Relaxed structures: Fm-3m Au(111) on R-3 CaPdF6(01-12)

4 cells of Au(111) on 1 of CaPdF6(01-12), with [1-21] along [2-1-10]; the film is strained by +0.4% and −1.9% in the plane and +1.0% along its normal. The learned potential PET-MAD placed the film on the substrate, for up to three pairs of terminations. DFT then relaxed up to 6 Å on each side of the interface, with the rest of the substrate held and the rest of the film rigid, and the same atoms of each slab alone.

The interface (Au20Ca5F30Pd5), relaxed in r2SCAN+rVV10:
60
Lattice="5.058 0 0 0 5.7043 0 0 0 43.2" pbc="T T F"
F 3.435 5.679 6.525
F 1.038 0.579 7.542
F 1.858 3.657 7.517
Pd 2.579 5.327 8.158
Ca 0.094 2.443 8.285
F 3.281 1.287 8.801
F 4.114 4.363 8.769
F 1.732 4.961 9.873
F 0.887 2.137 10.315
F 3.529 2.762 11.31
F 4.367 0.155 11.36
Pd 0 1.829 11.983
Ca 2.529 4.681 11.983
F 1.544 0.909 12.643
F 0.689 3.507 12.595
F 4.203 1.52 13.667
F 3.384 4.38 14.061
F 1.84 2.394 15.133
F 0.985 4.991 15.085
Ca 0 1.219 15.745
Pd 2.529 4.071 15.745
F 3.218 0.045 16.358
F 4.073 3.152 16.405
F 1.674 3.762 17.43
F 0.855 0.919 17.824
F 3.514 1.529 18.848
F 4.369 4.636 18.896
Pd 5.051 0.606 19.501
Ca 2.581 3.45 19.58
F 0.736 2.26 20.135
F 1.428 5.281 20.33
F 4.08 0.36 21.123
F 3.624 3.267 21.636
F 2.061 0.87 22.726
Ca 0.15 5.305 22.836
F 1.336 3.497 22.998
Pd 2.915 2.493 23.401
F 4.473 1.453 23.881
F 3.753 4.104 24.195
F 2.159 1.916 25.145
Au 1.358 0.173 27.005
Au 3.951 1.581 27.037
Au 3.851 4.459 26.955
Au 1.3 3.093 27.05
Au 3.034 0.151 29.385
Au 0.517 1.583 29.4
Au 3.041 3.009 29.376
Au 0.496 4.439 29.384
Au 4.701 0.145 31.75
Au 2.172 1.571 31.75
Au 4.701 2.997 31.75
Au 2.172 4.423 31.75
Au 1.326 0.139 34.148
Au 3.855 1.565 34.148
Au 1.326 2.991 34.148
Au 3.855 4.418 34.148
Au 3.01 0.14 36.606
Au 0.481 1.566 36.606
Au 3.01 2.992 36.606
Au 0.481 4.418 36.606

The strained slab of Fm-3m Au(111) alone (Au20), relaxed in r2SCAN+rVV10:
20
Lattice="5.058 0 0 0 5.7043 0 0 0 23.04" pbc="T T F"
Au 1.352 0.135 6.751
Au 3.881 1.561 6.751
Au 1.352 2.987 6.751
Au 3.881 4.413 6.751
Au 3.033 0.133 9.155
Au 0.504 1.56 9.155
Au 3.033 2.986 9.155
Au 0.504 4.412 9.155
Au 4.721 0.132 11.521
Au 2.192 1.558 11.521
Au 4.721 2.984 11.521
Au 2.192 4.41 11.521
Au 1.346 0.127 13.919
Au 3.875 1.553 13.919
Au 1.346 2.979 13.919
Au 3.875 4.405 13.919
Au 3.03 0.127 16.377
Au 0.501 1.553 16.377
Au 3.03 2.979 16.377
Au 0.501 4.405 16.377
